Relaxed structures: MgLiCuSnS4

Biaxial strain was applied to MgLiCuSnS4 in the (001) plane. Positive strain is tensile. The atoms and the rest of the lattice relaxed, so that the only stress is the imposed one.

MgLiCuSnS4 (I-4), relaxed in LDA (GPAW):
{"group": "I-4", "cell": {"a": 5.49, "c": 10.771}, "sites": [["Cu", "2c", 0, 0.5, 0.25], ["Li", "2d", 0, 0.5, 0.75], ["Mg", "2a", 0, 0, 0], ["S", "8g", 0.2396, 0.744, 0.3662], ["Sn", "2b", 0, 0, 0.5]]}

MgLiCuSnS4 (I-4), +1% biaxial strain in the (001) plane, relaxed in HSE06 (our DFT code):
{"group": "I-4", "cell": {"a": 5.621, "c": 10.931}, "sites": [["Cu", "2c", 0, 0.5, 0.25], ["Li", "2d", 0, 0.5, 0.75], ["Mg", "2a", 0, 0, 0], ["S", "8g", 0.2397, 0.749, 0.3704], ["Sn", "2b", 0, 0, 0.5]]}

MgLiCuSnS4 (I-4), +1% biaxial strain in the (001) plane, relaxed in PBEsol (our DFT code):
{"group": "I-4", "cell": {"a": 5.601, "c": 10.744}, "sites": [["Cu", "2c", 0, 0.5, 0.25], ["Li", "2d", 0, 0.5, 0.75], ["Mg", "2a", 0, 0, 0], ["S", "8g", 0.2379, 0.744, 0.3663], ["Sn", "2b", 0, 0, 0.5]]}

MgLiCuSnS4 (I-4), +1% biaxial strain in the (001) plane, relaxed in r2SCAN (our DFT code):
{"group": "I-4", "cell": {"a": 5.618, "c": 10.862}, "sites": [["Cu", "2c", 0, 0.5, 0.25], ["Li", "2d", 0, 0.5, 0.75], ["Mg", "2a", 0, 0, 0], ["S", "8g", 0.2384, 0.7453, 0.3686], ["Sn", "2b", 0, 0, 0.5]]}

MgLiCuSnS4 (I-4), +2% biaxial strain in the (001) plane, relaxed in HSE06 (our DFT code):
{"group": "I-4", "cell": {"a": 5.677, "c": 10.786}, "sites": [["Cu", "2c", 0, 0.5, 0.25], ["Li", "2d", 0, 0.5, 0.75], ["Mg", "2a", 0, 0, 0], ["S", "8g", 0.239, 0.7492, 0.3701], ["Sn", "2b", 0, 0, 0.5]]}

MgLiCuSnS4 (I-4), +2% biaxial strain in the (001) plane, relaxed in PBEsol (our DFT code):
{"group": "I-4", "cell": {"a": 5.656, "c": 10.592}, "sites": [["Cu", "2c", 0, 0.5, 0.25], ["Li", "2d", 0, 0.5, 0.75], ["Mg", "2a", 0, 0, 0], ["S", "8g", 0.2371, 0.7442, 0.366], ["Sn", "2b", 0, 0, 0.5]]}

MgLiCuSnS4 (I-4), +2% biaxial strain in the (001) plane, relaxed in r2SCAN (our DFT code):
{"group": "I-4", "cell": {"a": 5.674, "c": 10.715}, "sites": [["Cu", "2c", 0, 0.5, 0.25], ["Li", "2d", 0, 0.5, 0.75], ["Mg", "2a", 0, 0, 0], ["S", "8g", 0.2376, 0.7454, 0.3683], ["Sn", "2b", 0, 0, 0.5]]}

MgLiCuSnS4 (I-4), +3% biaxial strain in the (001) plane, relaxed in HSE06 (our DFT code):
{"group": "I-4", "cell": {"a": 5.732, "c": 10.637}, "sites": [["Cu", "2c", 0, 0.5, 0.25], ["Li", "2d", 0, 0.5, 0.75], ["Mg", "2a", 0, 0, 0], ["S", "8g", 0.2382, 0.7494, 0.3699], ["Sn", "2b", 0, 0, 0.5]]}

MgLiCuSnS4 (I-4), +3% biaxial strain in the (001) plane, relaxed in PBEsol (our DFT code):
{"group": "I-4", "cell": {"a": 5.712, "c": 10.436}, "sites": [["Cu", "2c", 0, 0.5, 0.25], ["Li", "2d", 0, 0.5, 0.75], ["Mg", "2a", 0, 0, 0], ["S", "8g", 0.2363, 0.7442, 0.3656], ["Sn", "2b", 0, 0, 0.5]]}

MgLiCuSnS4 (I-4), +3% biaxial strain in the (001) plane, relaxed in r2SCAN (our DFT code):
{"group": "I-4", "cell": {"a": 5.73, "c": 10.566}, "sites": [["Cu", "2c", 0, 0.5, 0.25], ["Li", "2d", 0, 0.5, 0.75], ["Mg", "2a", 0, 0, 0], ["S", "8g", 0.2368, 0.7455, 0.3681], ["Sn", "2b", 0, 0, 0.5]]}

MgLiCuSnS4 (I-4), +3% biaxial strain in the (001) plane, relaxed in LDA (GPAW):
{"group": "I-4", "cell": {"a": 5.655, "c": 10.312}, "sites": [["Cu", "2c", 0, 0.5, 0.25], ["Li", "2d", 0, 0.5, 0.75], ["Mg", "2a", 0, 0, 0], ["S", "8g", 0.2372, 0.7443, 0.3652], ["Sn", "2b", 0, 0, 0.5]]}

MgLiCuSnS4 (I-4), +3% biaxial strain in the (001) plane, other dimensions held, relaxed in HSE06 (our DFT code):
{"group": "I-4", "cell": {"a": 5.732, "c": 11.075}, "sites": [["Cu", "2c", 0, 0.5, 0.25], ["Li", "2d", 0, 0.5, 0.75], ["Mg", "2a", 0, 0, 0], ["S", "8g", 0.2359, 0.7484, 0.3723], ["Sn", "2b", 0, 0, 0.5]]}

MgLiCuSnS4 (I-4), +3% biaxial strain in the (001) plane, other dimensions held, relaxed in PBEsol (our DFT code):
{"group": "I-4", "cell": {"a": 5.712, "c": 10.893}, "sites": [["Cu", "2c", 0, 0.5, 0.25], ["Li", "2d", 0, 0.5, 0.75], ["Mg", "2a", 0, 0, 0], ["S", "8g", 0.2333, 0.7424, 0.368], ["Sn", "2b", 0, 0, 0.5]]}

MgLiCuSnS4 (I-4), +3% biaxial strain in the (001) plane, other dimensions held, relaxed in r2SCAN (our DFT code):
{"group": "I-4", "cell": {"a": 5.73, "c": 11.007}, "sites": [["Cu", "2c", 0, 0.5, 0.25], ["Li", "2d", 0, 0.5, 0.75], ["Mg", "2a", 0, 0, 0], ["S", "8g", 0.2342, 0.7441, 0.3703], ["Sn", "2b", 0, 0, 0.5]]}
